Relaxed structures: Ni3Sn4 with Pb on 6 of 12 Sn sites

The cell and atoms relaxed within their starting symmetry. The learned potential PET-MAD chose the sites of any additives.

The crystal (Ni3Pb2Sn2), relaxed in r2SCAN:
{"group": "C2/m", "cell": {"a": 12.618, "b": 4.106, "c": 5.253, "beta": 102.5}, "sites": [["Ni", "2a", 0, 0, 0], ["Ni", "4i", 0.224, 0, 0.3391], ["Pb", "4i", 0.0767, 0.5, 0.3097], ["Sn", "4i", 0.1732, 0, 0.8226]]}
